Relaxed surfaces of GeSn3S8 (P-3m1)

Miller indices refer to the conventional cell with roughly a = 7.2 Å, c = 5.8 Å. A slab's termination, or an adsorbate's site, needn't be the most stable one. Unless it was free, the lattice is the bulk crystal's, which may come from another functional.

A (0001) slab (2 Ge, 16 S and 6 Sn atoms), relaxed in r2SCAN+rVV10:
24
Lattice="7.2038 0 0 -3.6019 6.2387 0 0 0 23.1926" pbc="T T F"
S 3.602 2.08 7.143
S 0 1.988 7.187
S -1.881 5.245 7.187
S 1.881 5.245 7.187
Ge 0 0 8.617
Sn 3.602 0.001 8.62
Sn -1.801 3.119 8.62
Sn 1.801 3.119 8.62
S 1.719 0.993 10.049
S 5.484 0.993 10.049
S 3.602 4.253 10.049
S 0 4.159 10.101
S 0 1.985 13.143
S 3.602 2.08 13.092
S -1.882 5.246 13.143
S 1.882 5.246 13.143
Ge 0 0 14.576
Sn 3.602 -0.001 14.573
Sn -1.8 3.12 14.573
Sn 1.8 3.12 14.573
S 1.721 0.994 16.006
S 5.483 0.994 16.006
S 0 4.159 16.05
S 3.602 4.251 16.006

A (0001) slab (3 Ge, 24 S and 9 Sn atoms), relaxed in r2SCAN+rVV10 with the first 12 atoms held:
36
Lattice="7.2038 0 0 -3.6019 6.2387 0 0 0 29.1399" pbc="T T F"
S 0 1.988 13.139
S 3.602 2.08 13.087
S -1.881 5.245 13.139
S 1.881 5.245 13.139
Ge 0 0 14.57
Sn 3.602 0 14.57
Sn -1.801 3.119 14.57
Sn 1.801 3.119 14.57
S 1.721 0.994 16.001
S 5.482 0.994 16.001
S 3.602 4.251 16.001
S 0 4.159 16.053
S 3.602 2.08 7.143
S 0 1.988 7.187
S -1.881 5.245 7.187
S 1.881 5.245 7.187
Ge 0 0 8.617
Sn 3.602 0.001 8.62
Sn -1.801 3.119 8.62
Sn 1.801 3.119 8.62
S 1.719 0.993 10.049
S 5.484 0.993 10.049
S 3.602 4.253 10.049
S 0 4.159 10.101
S 3.602 2.08 19.039
S 0 1.985 19.091
S -1.882 5.246 19.091
S 1.882 5.246 19.091
Ge 0 0 20.523
Sn 3.602 -0.001 20.52
Sn -1.8 3.12 20.52
Sn 1.8 3.12 20.52
S 1.721 0.994 21.953
S 5.483 0.994 21.953
S 0 4.159 21.997
S 3.602 4.251 21.953
